Relaxed crystal structures

V2F5 (C2/c), relaxed in r2SCAN+rVV10:
{"group": "C2/c", "cell": {"a": 12.704, "b": 4.841, "c": 5.541, "beta": 104.8}, "sites": [["V", "8f", 0.1422, 0.2549, 0.2843], ["F", "4e", 0, 0.0958, 0.25], ["F", "8f", 0.1056, 0.5817, 0.4535], ["F", "8f", 0.2019, 0.918, 0.1318]]}

V3F7 (C2/c), relaxed in r2SCAN+rVV10:
{"group": "C2/c", "cell": {"a": 12.406, "b": 5.211, "c": 7.41, "beta": 93.83}, "sites": [["V", "4a", 0, 0, 0], ["V", "8f", 0.2065, 0.4926, 0.0779], ["F", "4e", 0, 0.8748, 0.25], ["F", "8f", 0.0677, 0.3131, 0.0891], ["F", "8f", 0.1474, 0.8322, 0.9689], ["F", "8f", 0.2158, 0.335, 0.8258]]}

V5F12 (P-1), relaxed in r2SCAN+rVV10:
{"group": "P-1", "cell": {"a": 5.7, "b": 5.611, "c": 7.335, "alpha": 106.61, "beta": 72.16, "gamma": 107.78}, "sites": [["V", "2i", 0.6716, 0.3266, 0.3253], ["V", "2i", 0.3376, 0.6613, 0.1563], ["V", "1b", 0, 0, 0.5], ["F", "2i", 0.3176, 0.3063, 0.0136], ["F", "2i", 0.9778, 0.63, 0.3406], ["F", "2i", 0.6449, 0.9685, 0.6815], ["F", "2i", 0.7723, 0.2628, 0.0384], ["F", "2i", 0.1374, 0.9127, 0.6777], ["F", "2i", 0.4463, 0.5807, 0.3686]]}

V3F8 (P2/m), relaxed in r2SCAN+rVV10:
{"group": "P2/m", "cell": {"a": 4.729, "b": 6.156, "c": 4.64, "beta": 89.08}, "sites": [["V", "1a", 0, 0, 0], ["V", "2l", 0.5, 0.2576, 0.5], ["F", "2m", 0.3193, 0, 0.2894], ["F", "2n", 0.3262, 0.5, 0.3], ["F", "4o", 0.8066, 0.2255, 0.2226]]}

V2F7 (Imma), relaxed in r2SCAN+rVV10:
{"group": "Imma", "cell": {"a": 7.251, "b": 10.782, "c": 6.206}, "sites": [["V", "4c", 0.25, 0.25, 0.25], ["V", "4b", 0, 0, 0.5], ["F", "4e", 0, 0.25, 0.1476], ["F", "8h", 0, 0.4689, 0.7747], ["F", "16j", 0.1854, 0.3758, 0.4577]]}

V5F12 (P2), relaxed in r2SCAN+rVV10:
{"group": "P2", "cell": {"a": 4.953, "b": 8.745, "c": 4.649, "beta": 89.93}, "sites": [["V", "1c", 0.5, 0.1605, 0], ["V", "1b", 0, 0.3368, 0.5], ["V", "1c", 0.5, 0.5142, 0], ["V", "1a", 0, 0.6909, 0], ["V", "1d", 0.5, 0.8535, 0.5], ["F", "2e", 0.342, 0.0072, 0.2496], ["F", "2e", 0.8131, 0.1924, 0.2425], ["F", "2e", 0.3365, 0.3386, 0.2373], ["F", "2e", 0.8442, 0.513, 0.2486], ["F", "2e", 0.3373, 0.6841, 0.2524], ["F", "2e", 0.8173, 0.8314, 0.2637]]}

VF2 (P-31m), relaxed in r2SCAN+rVV10:
{"group": "P-31m", "cell": {"a": 5.174, "c": 4.607}, "sites": [["V", "1a", 0, 0, 0], ["V", "2d", "1/3", "2/3", 0.5], ["F", "6k", 0.3325, 0, 0.2532]]}
